Relaxed surfaces of BaAu2SiSe4 (C2221)

Miller indices refer to the conventional cell with roughly a = 6.6 Å, b = 11.5 Å, c = 11.2 Å. A slab's termination, or an adsorbate's site, needn't be the most stable one. Unless it was free, the lattice is the bulk crystal's, which may come from another functional.

A (011) slab (12 Au, 6 Ba, 24 Se and 6 Si atoms), relaxed in r2SCAN+rVV10:
48
Lattice="6.6669 0 0 0 15.9823 0 0 0 26.6969" pbc="T T F"
Se 2.325 6.796 7.789
Au 3.132 0.021 7.947
Se 5.161 1.398 7.925
Se 4.711 9.714 7.957
Se 1.101 14.638 8.07
Au 0.279 6.699 9.124
Si 3.538 8.171 9.176
Au 0.132 9.61 9.235
Si 6.475 0.106 9.286
Ba 3.276 3.973 9.316
Ba 3.306 12.352 9.686
Se 4.895 6.763 10.452
Se 1.094 1.55 10.577
Se 2.145 9.355 10.617
Au 3.135 0.201 10.837
Se 5.204 14.872 10.814
Au 6.515 4.196 11.894
Se 1.91 5.516 11.932
Se 5.56 10.938 11.911
Se 4.493 2.805 12.104
Se 1.46 13.67 12.122
Ba 6.642 8.023 13.145
Si 3.176 4.217 13.348
Au 3.514 10.748 13.251
Si 0.167 12.208 13.348
Au 3.514 13.668 13.446
Ba 6.642 0.41 13.552
Se 4.493 5.629 14.593
Se 1.46 10.746 14.575
Se 1.91 2.918 14.765
Au 6.515 4.238 14.803
Se 5.56 13.478 14.786
Au 3.135 8.233 15.86
Se 5.204 9.544 15.883
Se 1.094 6.884 16.12
Se 2.145 15.061 16.08
Se 4.895 1.67 16.245
Ba 3.306 12.064 17.011
Ba 3.276 4.461 17.381
Si 6.475 8.328 17.411
Si 3.538 0.262 17.521
Au 0.132 14.806 17.462
Au 0.279 1.734 17.573
Se 1.101 9.778 18.627
Se 4.711 14.702 18.74
Se 5.161 7.035 18.772
Au 3.132 8.413 18.75
Se 2.325 1.638 18.908

A (010) slab (8 Au, 4 Ba, 16 Se and 4 Si atoms), relaxed in r2SCAN+rVV10:
32
Lattice="6.6669 0 0 0 11.2384 0 0 0 27.6586" pbc="T T F"
Ba 0 2.81 8.468
Se 5.681 5.804 9.003
Se 0.985 11.053 9.003
Au 3.022 0.901 9.838
Au 3.645 4.718 9.838
Se 5.038 1.81 10.919
Se 1.629 3.809 10.919
Si 0.266 5.704 10.945
Si 6.401 11.154 10.945
Se 1.558 7.572 11.025
Se 5.109 9.286 11.025
Au 3.575 6.616 12.026
Au 3.092 10.242 12.026
Se 1.07 0.159 12.807
Se 5.597 5.46 12.807
Ba 3.333 2.81 13.76
Ba 0 8.429 13.899
Se 2.264 5.778 14.851
Se 4.403 11.079 14.851
Au 6.425 0.997 15.633
Au 0.242 4.622 15.633
Se 1.775 1.953 16.634
Se 4.892 3.666 16.634
Si 3.068 0.084 16.713
Si 3.599 5.535 16.713
Se 4.962 7.43 16.739
Se 1.705 9.428 16.739
Au 0.312 6.52 17.821
Au 6.355 10.337 17.821
Se 4.319 0.185 18.656
Se 2.348 5.434 18.656
Ba 3.333 8.429 19.191
